Relaxed structures from a DFT study of the gas-phase oxidative addition Pt(CH3)2 + CH3CH2I → Pt(C2H5)(CH3)2I

They can include metastable forms and fragments. Learned potentials proposed many of the starting structures.

A free molecule (2 C, 6 H and 1 Pt atoms, singlet), relaxed in ωB97X-D3(BJ):
9
pbc="F F F"
Pt -0.806 -0.72 0.608
C -0.039 -0.961 -1.19
H -0.315 -0.131 -1.86
H -0.48 -1.902 -1.578
H 1.056 -1.067 -1.149
C 0.04 0.961 1.19
H -0.358 1.159 2.207
H 1.135 0.863 1.245
H -0.233 1.798 0.528

A free molecule (4 C, 11 H, 1 I and 1 Pt atoms, singlet), relaxed in ωB97X-D3(BJ):
17
pbc="F F F"
Pt -0.352 0.76 0.651
C -0.371 -0.31 -1.057
H 0.571 -0.863 -1.176
H -0.453 0.45 -1.848
C -1.58 -1.228 -1.022
H -1.66 -1.762 -1.985
H -1.498 -1.988 -0.23
H -2.513 -0.663 -0.876
C 0.723 -0.758 1.479
H 0.011 -1.562 1.736
H 1.189 -0.388 2.408
H 1.512 -1.181 0.839
C 1.423 1.594 0.233
H 1.244 2.338 -0.555
H 2.175 0.859 -0.083
H 1.75 2.096 1.158
I -2.171 2.604 0.328

The reactants' complex (4 C, 11 H, 1 I and 1 Pt atoms, singlet), relaxed in ωB97X-D3(BJ):
17
pbc="F F F"
Pt -1.16 0.164 -0.764
C -0.997 0.054 -2.769
H -1.435 0.931 -3.276
H -1.549 -0.848 -3.104
H 0.052 -0.047 -3.097
C -0.112 1.864 -0.761
H -0.76 2.665 -0.368
H 0.761 1.744 -0.095
H 0.241 2.142 -1.765
C 0.968 -1.758 1.667
H 0.926 -1.606 0.577
H 0.327 -2.615 1.922
H 2.005 -2.005 1.948
C 0.53 -0.503 2.397
H 1.143 0.37 2.138
H 0.514 -0.62 3.488
I -1.454 0.068 1.863
